Relaxed crystal structures

TlAgSe2 (I-42d), relaxed in r2SCAN:
{"group": "I-42d", "cell": {"a": 6.175, "c": 12.276}, "sites": [["Ag", "4a", 0, 0, 0], ["Tl", "4b", 0, 0, 0.5], ["Se", "8d", 0.2422, 0.25, 0.125]]}
